Relaxed point defects in Bi2MgO5 (Pbca)

Each is one defect in a periodic cell, named by the atoms that it adds and removes. Nearby atoms may have rearranged, and its site needn't be the most stable one. Unless it was free, the lattice is the bulk crystal's, which may come from another functional.

Na in place of one Mg atom (Bi32Mg15NaO80, charge -1), loosely relaxed in r2SCAN:
128
Lattice="-11.0133 0 0 -5.5066 0 10.1166 0 16.0333 0" pbc="T T T"
O -4.562 10.224 0.023
O -9.241 2.211 0.056
O -3.733 2.206 0.056
O -1.766 8.797 0.129
O -6.55 0.822 0.172
O -1.045 0.823 0.177
O -7.212 8.835 0.168
Bi -7.706 6.996 1.178
Bi -2.199 6.976 1.153
Bi -11.61 14.997 1.188
Bi -6.101 14.991 1.18
Mg -7.959 1.609 1.447
Bi -10.409 3.977 1.405
Bi -4.874 3.989 1.375
Mg -5.808 9.612 1.446
Bi -8.871 12.031 1.426
Bi -3.362 11.991 1.371
Mg -2.465 1.598 1.452
Na -11.166 9.564 1.459
O -8.437 5.146 1.92
O -2.894 5.118 1.913
O -10.873 13.176 1.938
O -5.352 13.161 1.917
O -12.013 2.691 2.316
O -6.495 2.728 2.298
O -11.589 7.624 2.315
O -6.079 7.832 2.312
O -7.261 10.735 2.311
O -7.718 15.871 2.299
O -2.211 15.866 2.311
O -1.831 10.788 2.366
O -9.24 2.705 2.74
O -3.752 2.711 2.739
O -3.328 7.832 2.744
O -4.537 10.721 2.726
O -4.971 15.867 2.743
O -8.837 7.84 2.753
O -10.465 15.863 2.751
O -9.914 10.886 2.915
O -5.661 5.135 3.149
O -2.641 13.191 3.135
O -8.021 13.224 3.155
O -11.115 5.002 3.269
Mg -10.715 1.603 3.605
Mg -5.218 1.609 3.595
Mg -8.564 9.609 3.632
Mg -3.055 9.618 3.581
Bi -7.642 3.982 3.678
Bi -2.135 3.957 3.694
Bi -11.65 11.986 3.698
Bi -6.11 11.989 3.681
Bi -10.444 6.932 3.893
Bi -4.929 6.986 3.88
Bi -8.836 15.02 3.885
Bi -3.356 15.011 3.876
O -9.293 0.844 4.884
O -3.792 0.842 4.875
O -9.995 8.802 4.876
O -4.473 8.845 4.879
O -11.983 2.206 5.011
O -6.475 2.216 5.004
O -12.794 10.191 4.998
O -7.29 10.219 5.018
O -9.215 5.802 5.123
O -3.751 5.813 5.127
O -10.018 13.851 5.111
O -4.545 13.861 5.127
O -6.555 7.196 5.232
O -12.731 15.222 5.234
O -7.209 15.238 5.247
O -12.056 7.155 5.262
Bi -13.178 1.037 6.241
Bi -7.664 1.05 6.244
Bi -11.618 9.041 6.24
Bi -6.099 9.054 6.243
Bi -10.384 4.031 6.43
Bi -4.889 4.036 6.436
Bi -14.382 12.064 6.402
Bi -8.854 12.055 6.419
Mg -13.472 6.383 6.518
Mg -7.961 6.414 6.517
Mg -11.306 14.433 6.502
Mg -5.809 14.427 6.535
O -10.808 10.878 6.949
O -13.924 2.875 6.972
O -8.409 2.886 6.967
O -5.337 10.896 6.967
O -7.742 8.2 7.337
O -12.777 13.319 7.344
O -11.548 0.181 7.357
O -6.039 0.187 7.368
O -12.004 5.273 7.372
O -6.493 5.298 7.357
O -13.219 8.141 7.374
O -7.263 13.313 7.376
O -14.302 0.185 7.819
O -8.79 0.188 7.82
O -14.757 5.288 7.827
O -9.251 5.297 7.813
O -10.487 8.182 7.806
O -4.97 8.206 7.807
O -10.022 13.313 7.792
O -4.504 13.29 7.821
O -13.47 10.811 8.012
O -11.166 2.87 8.203
O -5.668 2.874 8.205
O -8.099 10.878 8.186
Mg -10.742 6.403 8.66
Mg -5.212 6.429 8.667
Bi -11.625 12.035 8.708
Mg -14.063 14.427 8.656
Mg -8.555 14.422 8.658
Bi -13.146 4.023 8.755
Bi -7.632 4.053 8.754
Bi -6.112 12.016 8.756
Bi -10.424 1.033 8.939
Bi -4.919 1.036 8.945
Bi -8.872 9.041 8.928
Bi -14.326 9.08 8.899
O -14.834 7.24 9.94
O -9.366 7.168 9.949
O -15.482 15.208 9.939
O -9.969 15.214 9.94
O -6.511 5.797 10.025
O -15.4 10.424 10.009
O -12.775 13.841 10.038
O -12.039 5.813 10.05
O -7.287 13.837 10.068

Na in place of one Mg atom (Bi32Mg15NaO80, charge +1), loosely relaxed in r2SCAN:
128
Lattice="-11.0133 0 0 -5.5066 0 10.1166 0 16.0333 0" pbc="T T T"
O -9.221 2.229 0.027
O -4.488 10.228 0.02
O -9.596 10.726 0.042
O -6.706 0.627 0.121
O -3.855 2.086 0.133
O -1.702 8.792 0.111
O -1.039 0.837 0.168
O -7.107 8.817 0.16
O -7.676 13.495 0.251
Bi -7.684 6.986 1.201
Bi -2.178 6.981 1.163
Bi -6.18 14.91 1.239
Bi -11.58 15.022 1.157
Bi -3.313 11.964 1.343
Mg -7.992 1.582 1.439
Bi -10.433 3.963 1.385
Bi -4.884 3.969 1.357
Na -11.027 9.526 1.389
Mg -5.716 9.588 1.44
Mg -2.474 1.59 1.462
Bi -8.788 12.07 1.536
O -10.676 13.137 1.836
O -8.46 5.143 1.894
O -2.905 5.134 1.915
O -5.352 13.122 1.903
O -7.202 10.816 2.213
O -2.245 15.816 2.25
O -12.028 2.686 2.325
O -6.506 2.698 2.258
O -1.76 10.764 2.296
O -7.77 15.847 2.336
O -11.708 7.747 2.442
O -6.169 7.907 2.415
O -3.429 7.873 2.634
O -9.259 2.683 2.734
O -8.903 7.857 2.69
O -4.48 10.723 2.748
O -4.999 15.833 2.727
O -3.765 2.718 2.754
O -10.532 15.829 2.801
O -9.82 10.887 2.954
O -5.697 5.162 3.094
O -2.584 13.164 3.126
O -11.144 5.042 3.211
O -7.989 13.218 3.171
Mg -10.743 1.613 3.618
Mg -5.236 1.591 3.588
Mg -8.502 9.536 3.645
Mg -2.979 9.571 3.555
Bi -7.659 3.96 3.653
Bi -2.155 3.972 3.697
Bi -11.644 11.941 3.681
Bi -6.017 11.97 3.722
Bi -10.455 6.932 3.884
Bi -4.918 6.972 3.865
Bi -8.88 15.034 3.93
Bi -3.357 14.987 3.851
O -9.343 0.839 4.926
O -3.821 0.794 4.861
O -9.968 8.809 4.872
O -4.372 8.801 4.909
O -12.726 10.226 4.948
O -7.177 10.2 4.928
O -12.031 2.186 5.02
O -6.518 2.194 4.987
O -9.21 5.8 5.094
O -3.718 5.798 5.085
O -10.067 13.797 5.071
O -4.598 13.809 5.053
O -12.048 7.174 5.271
O -6.49 7.198 5.271
O -12.788 15.158 5.263
O -7.259 15.227 5.279
Bi -13.222 1.02 6.243
Bi -11.591 9.043 6.229
Bi -6.013 9.075 6.229
Bi -7.691 1.064 6.278
Bi -8.827 12.038 6.393
Bi -14.335 12.153 6.413
Bi -10.393 4.01 6.457
Bi -4.911 4.075 6.459
Mg -13.46 6.388 6.502
Mg -7.964 6.435 6.499
Mg -11.312 14.415 6.512
Mg -5.803 14.454 6.51
O -10.805 10.905 6.926
O -5.286 10.977 6.867
O -13.987 2.858 6.998
O -8.413 2.893 7.01
O -11.556 0.175 7.316
O -7.685 8.233 7.3
O -6.045 0.207 7.36
O -12.007 5.268 7.371
O -6.507 5.347 7.403
O -13.192 8.148 7.373
O -7.246 13.317 7.368
O -12.749 13.377 7.503
O -9.983 13.283 7.745
O -14.318 0.147 7.824
O -14.77 5.35 7.823
O -9.26 5.308 7.798
O -10.449 8.207 7.794
O -4.506 13.341 7.802
O -8.809 0.172 7.868
O -4.968 8.395 7.951
O -13.403 10.804 7.968
O -11.205 2.834 8.231
O -5.691 2.915 8.224
O -8.075 10.89 8.158
Mg -10.741 6.425 8.651
Mg -5.201 6.515 8.694
Bi -11.543 11.984 8.696
Bi -6.101 12.035 8.706
Mg -14.092 14.397 8.746
Mg -8.559 14.397 8.661
Bi -13.168 4.032 8.751
Bi -7.637 4.098 8.769
Bi -10.496 0.963 8.949
Bi -4.915 1.075 8.92
Bi -8.808 9.034 8.909
Bi -14.2 9.132 8.936
O -9.313 7.169 9.91
O -10.152 15.04 9.873
O -14.834 7.364 9.983
O -15.455 15.272 9.961
O -12.025 5.831 10.058
O -6.442 5.811 10.08
O -7.236 13.81 10.062

Na in place of one Mg atom (Bi32Mg15NaO80, atomic moments summing to 0.9 μB), loosely relaxed in r2SCAN:
128
Lattice="-11.0133 0 0 -5.5066 0 10.1166 0 16.0333 0" pbc="T T T"
O -9.243 2.22 0.049
O -4.537 10.236 0.016
O -3.79 2.157 0.085
O -1.745 8.804 0.128
O -7.465 13.701 0.101
O -6.622 0.745 0.15
O -1.051 0.835 0.17
O -7.171 8.833 0.166
Bi -7.691 6.99 1.186
Bi -2.188 6.974 1.153
Bi -11.607 15.016 1.174
Bi -6.149 14.959 1.207
Mg -7.976 1.606 1.446
Bi -10.419 3.972 1.398
Bi -4.879 3.983 1.365
Na -11.111 9.556 1.431
Mg -5.774 9.609 1.437
Bi -3.344 11.986 1.357
Mg -2.472 1.601 1.456
Bi -8.834 12.06 1.471
O -8.447 5.149 1.914
O -2.891 5.119 1.908
O -10.8 13.17 1.908
O -5.344 13.151 1.917
O -12.02 2.688 2.324
O -6.501 2.72 2.282
O -11.599 7.65 2.332
O -6.092 7.858 2.338
O -7.237 10.774 2.27
O -1.803 10.781 2.335
O -2.24 15.846 2.279
O -7.748 15.87 2.32
O -9.249 2.7 2.741
O -3.76 2.714 2.744
O -8.841 7.846 2.739
O -3.339 7.837 2.722
O -4.514 10.726 2.737
O -4.994 15.851 2.739
O -10.502 15.855 2.772
O -9.881 10.896 2.942
O -5.671 5.143 3.13
O -2.616 13.183 3.129
O -8.004 13.229 3.155
O -11.123 5.008 3.258
Mg -10.728 1.612 3.614
Mg -5.23 1.603 3.59
Mg -8.54 9.586 3.641
Mg -3.03 9.604 3.574
Bi -7.649 3.977 3.673
Bi -2.145 3.964 3.7
Bi -11.657 11.973 3.694
Bi -6.068 11.99 3.698
Bi -10.44 6.926 3.887
Bi -4.92 6.978 3.873
Bi -8.864 15.032 3.901
Bi -3.366 15.002 3.865
O -9.324 0.839 4.908
O -3.811 0.82 4.87
O -9.979 8.802 4.874
O -4.432 8.83 4.893
O -12.005 2.2 5.019
O -6.498 2.203 4.996
O -12.757 10.21 4.971
O -7.236 10.217 4.977
O -9.209 5.801 5.113
O -3.739 5.807 5.113
O -10.052 13.821 5.078
O -4.578 13.835 5.09
O -6.529 7.203 5.243
O -12.76 15.195 5.242
O -12.056 7.167 5.251
O -7.242 15.229 5.264
Bi -13.199 1.03 6.24
Bi -11.604 9.038 6.229
Bi -6.067 9.064 6.239
Bi -7.682 1.056 6.259
Bi -10.386 4.021 6.436
Bi -4.898 4.048 6.437
Bi -8.844 12.045 6.398
Bi -14.365 12.101 6.406
Mg -13.462 6.38 6.507
Mg -7.959 6.421 6.511
Mg -11.313 14.425 6.5
Mg -5.811 14.441 6.523
O -10.808 10.887 6.936
O -5.313 10.924 6.94
O -13.952 2.865 6.984
O -8.413 2.888 6.984
O -11.56 0.172 7.343
O -7.722 8.214 7.323
O -6.047 0.196 7.363
O -12.003 5.27 7.37
O -6.497 5.313 7.37
O -13.211 8.143 7.361
O -12.767 13.348 7.416
O -7.259 13.314 7.371
O -14.314 0.171 7.822
O -8.804 0.181 7.843
O -14.761 5.309 7.821
O -9.254 5.302 7.808
O -10.477 8.194 7.803
O -10.007 13.299 7.76
O -4.508 13.31 7.815
O -4.971 8.278 7.871
O -13.435 10.804 7.991
O -11.186 2.851 8.207
O -5.68 2.891 8.206
O -8.093 10.885 8.169
Mg -10.739 6.41 8.657
Mg -5.203 6.455 8.674
Bi -11.587 12 8.694
Bi -6.122 12.031 8.736
Mg -14.08 14.42 8.694
Mg -8.566 14.411 8.656
Bi -13.155 4.027 8.755
Bi -7.635 4.071 8.762
Bi -10.461 1.003 8.944
Bi -4.924 1.057 8.934
Bi -8.849 9.041 8.919
Bi -14.27 9.095 8.91
O -9.35 7.18 9.941
O -10.072 15.123 9.899
O -15.483 15.237 9.946
O -12.035 5.821 10.049
O -6.493 5.805 10.031
O -14.83 7.286 9.956
O -15.267 10.542 10.072
O -7.274 13.829 10.066
